Relaxed structures: BeAg2I4

In BeAg2I4, a fraction x of the I atoms was replaced by Br. Every composition used one cell of 7 atoms with 4 of these sites, and the atoms and the lattice relaxed.

BeAg2I2Br2 (Fmm2), relaxed in PBEsol:
{"group": "Fmm2", "cell": {"a": 8.492, "b": 9.057, "c": 11.108}, "sites": [["Ag", "8b", 0.25, 0.25, 0.2504], ["Be", "4a", 0, 0, 0.0075], ["Br", "8c", 0, 0.2082, 0.1051], ["I", "8d", 0.2409, 0, 0.8908]]}

BeAg2IBr3 (Cm), relaxed in PBEsol:
{"group": "Cm", "cell": {"a": 8.623, "b": 8.926, "c": 6.71, "beta": 126.82}, "sites": [["Ag", "4b", 0.0023, 0.2583, 0.5012], ["Be", "2a", 0.0106, 0, 0.0058], ["Br", "2a", 0.0883, 0, 0.7519], ["Br", "4b", 0.1159, 0.2091, 0.2149], ["I", "2a", 0.1647, 0.5, 0.8099]]}
